Relaxed surfaces of Cu2CdSnTe2S2 (Fmm2)

Miller indices refer to the conventional cell with roughly a = 8.4 Å, b = 8.5 Å, c = 11.7 Å. A slab's termination, or an adsorbate's site, needn't be the most stable one. Unless it was free, the lattice is the bulk crystal's, which may come from another functional.

A (001) slab (3 Cd, 6 Cu, 6 S, 3 Sn and 6 Te atoms), relaxed in r2SCAN+rVV10 with the first 14 atoms held:
24
Lattice="5.8844 0 0 -0.0162 5.8844 0 0 0 31.7515" pbc="T T F"
Te 4.427 1.453 11.468
Te 1.441 4.431 11.468
Cu 2.942 0 12.98
Cu -0.008 2.942 12.98
S 1.392 1.396 13.999
S 4.476 4.488 13.999
Cd 2.934 2.942 15.365
Sn 0 0 15.516
Te 4.392 1.489 17.258
Te 1.477 4.396 17.258
Cu 2.942 0 18.771
Cu -0.008 2.942 18.771
S 1.542 1.546 19.789
S 4.326 4.338 19.789
Cu 2.942 0 8.15
S 1.537 1.598 8.176
S 4.331 4.286 8.176
Cd 0 0 9.539
Sn 2.934 2.942 9.707
Cd 0 0 21.182
Sn 2.934 2.942 21.302
Cu 2.942 0 23.123
Te 4.629 1.68 23.083
Te 1.24 4.204 23.083

A (001) slab (3 Cd, 6 Cu, 6 S, 3 Sn and 6 Te atoms), relaxed in r2SCAN+rVV10 with the first 12 atoms held:
24
Lattice="5.8844 0 0 -0.0162 5.8844 0 0 0 30.2386" pbc="T T F"
Te 4.427 1.453 11.468
Te 1.441 4.431 11.468
Cu 2.942 0 12.98
Cu -0.008 2.942 12.98
S 1.392 1.396 13.999
S 4.476 4.488 13.999
Cd 2.934 2.942 15.365
Sn 0 0 15.516
Te 4.392 1.489 17.258
Te 1.477 4.396 17.258
Cu 2.942 0 18.771
Cu -0.008 2.942 18.771
Cu 2.942 0 7.558
Cu -0.008 2.942 7.558
S 1.387 1.39 7.962
S 4.482 4.494 7.962
Cd 0 0 9.641
Sn 2.934 2.942 9.603
S 1.554 1.558 19.769
S 4.314 4.326 19.769
Cd 0 0 21.188
Sn 2.934 2.942 21.332
Te 4.417 1.463 23.032
Te 1.451 4.421 23.032

A (010) slab (3 Cd, 6 Cu, 6 S, 3 Sn and 6 Te atoms), relaxed in r2SCAN+rVV10 with the first 8 atoms held:
24
Lattice="7.1271 0 0 -2.2821 6.7518 0 0 0 24.8216" pbc="T T F"
Te 5.913 0.871 11.357
Cu 1.226 1.677 11.382
Te 1.209 4.247 11.407
Cu 3.649 5.053 11.382
S 2.116 1.17 13.465
Sn 4.498 1.887 13.465
S 4.414 4.373 13.465
Cd -0.329 5.35 13.465
Te 5.841 0.923 6.757
Te 1.217 4.241 7.018
Cu 0.757 1.85 7.893
Cu 3.335 5.442 7.893
Cd 4.572 1.833 9.008
Sn -0.146 5.219 9.198
S 2.12 0.955 9.416
S 4.619 4.437 9.416
Cu 1.201 1.745 15.501
Cu 3.577 5.055 15.501
Te 1.114 4.315 15.631
Te 5.881 0.894 15.652
Cd 3.967 2.268 17.257
S 1.873 1.002 17.534
S 4.496 4.657 17.534
Sn -0.199 5.257 18.063

A (011) slab (4 Cd, 8 Cu, 8 S, 4 Sn and 8 Te atoms), relaxed in r2SCAN+rVV10 with the first 16 atoms held:
32
Lattice="7.1338 0 0 0 8.3103 0 0 0 25.6225" pbc="T T F"
S 3.108 2.184 10.572
S 3.108 6.127 10.572
Te 6.956 0 10.805
Te 6.985 4.155 10.764
Cd 4.218 0 11.37
Sn 4.34 4.155 11.458
Cu 1.065 2.078 11.668
Cu 1.065 6.233 11.668
S 0.675 1.971 13.954
S 0.675 6.339 13.954
Te 4.552 0 14.147
Te 4.523 4.155 14.187
Sn 1.906 0 14.84
Cd 1.784 4.155 14.752
Cu 5.765 2.078 15.05
Cu 5.765 6.233 15.05
Te 2.419 4.155 7.067
Te 2.32 0 7.155
S 5.542 1.987 7.391
S 5.542 6.323 7.391
Cd 6.89 4.155 7.846
Sn 6.81 0 8.019
Cu 3.409 2.085 8.249
Cu 3.409 6.225 8.249
S 5.428 2.256 17.299
S 5.428 6.054 17.299
Cd 6.376 0 17.564
Cu 3.264 2.17 17.586
Te 1.781 4.155 17.616
Cu 3.264 6.14 17.586
Te 2.017 0 17.678
Sn 6.297 4.155 18.837

A (012) slab (5 Cd, 10 Cu, 10 S, 5 Sn and 10 Te atoms), relaxed in r2SCAN+rVV10 with the first 16 atoms held:
40
Lattice="8.3103 0 0 -4.1552 10.1475 0 0 0 25.3926" pbc="T T F"
Cd 0 1.254 10.69
Sn 4.155 1.34 10.814
Te 4.155 4.066 11.041
Te 0 4.025 11.07
S -2.184 7.2 11.945
S 2.184 7.2 11.945
Cu 2.078 4.908 12.298
Cu 6.233 4.908 12.298
Cd 0 7.98 13.068
Sn 4.155 8.066 13.191
Te 0 0.644 13.419
Te 4.155 0.603 13.447
S 1.971 3.778 14.323
S 6.339 3.778 14.323
Cu 2.078 1.487 14.675
Cu 6.233 1.487 14.675
S 1.967 3.788 7.309
S 6.344 3.788 7.309
Te 4.155 7.68 8.201
Cd 4.155 4.924 8.287
Cu 2.011 1.972 8.429
Cu 6.3 1.972 8.429
Sn 0 4.79 8.399
Te 0 7.532 8.37
S 2.199 0.263 9.696
S 6.112 0.263 9.696
Cu -2.153 7.932 9.757
Cu 2.153 7.932 9.757
Sn 0 4.536 15.649
Cd 4.155 4.102 15.714
Te 4.155 7.067 15.785
Te 0 7.299 15.818
Cu -2.16 8.484 16.227
Cu 2.16 8.484 16.227
S 2.223 0.452 16.694
S 6.087 0.452 16.694
Cd 0 1.325 17.349
Te 0 3.877 18.302
Te 4.155 3.661 18.402
Sn 4.155 0.826 18.46

A (010) slab (6 Cd, 12 Cu, 12 S, 6 Sn and 12 Te atoms), relaxed in r2SCAN+rVV10:
48
Lattice="8.3103 0 0 0 11.581 0 0 0 26.9299" pbc="T T F"
Te 4.155 7.38 6.828
Te 0 7.34 7.074
Cu 2.179 6.29 7.941
Cu 6.131 6.29 7.941
Sn 4.155 3.027 8.675
Cd 4.155 9.09 9.014
Sn 0 9.008 9.288
S 2.241 4.65 9.448
S 6.07 4.65 9.448
S 1.973 10.443 9.39
S 6.338 10.443 9.39
Cd 0 3.641 9.725
Te 4.155 1.472 11.138
Te 0 1.379 11.346
Te 4.155 7.267 11.285
Cu 2.134 11.469 11.406
Cu 6.176 11.469 11.406
Cu 2.086 5.765 11.457
Cu 6.224 5.765 11.457
Te 0 7.274 11.471
Cd 4.155 3.254 13.266
Sn 4.155 8.956 13.441
Sn 0 3.166 13.488
S 1.983 4.669 13.463
S 6.327 4.669 13.463
S 2.172 10.46 13.467
S 6.138 10.46 13.467
Cd 0 9.045 13.663
Te 4.155 1.483 15.459
Cu 2.021 5.679 15.524
Cu 6.289 5.679 15.524
Cu 2.069 11.555 15.473
Cu 6.241 11.555 15.473
Te 0 1.476 15.645
Te 4.155 7.169 15.584
Te 0 7.262 15.792
Cd 4.155 9.432 17.205
S 2.182 4.652 17.54
S 6.128 4.652 17.54
S 1.915 10.44 17.482
S 6.396 10.44 17.482
Sn 4.155 3.218 17.642
Cd 0 3.3 17.916
Sn 0 8.817 18.254
Cu 1.976 0.5 18.989
Cu 6.334 0.5 18.989
Te 4.155 1.549 19.855
Te 0 1.589 20.102
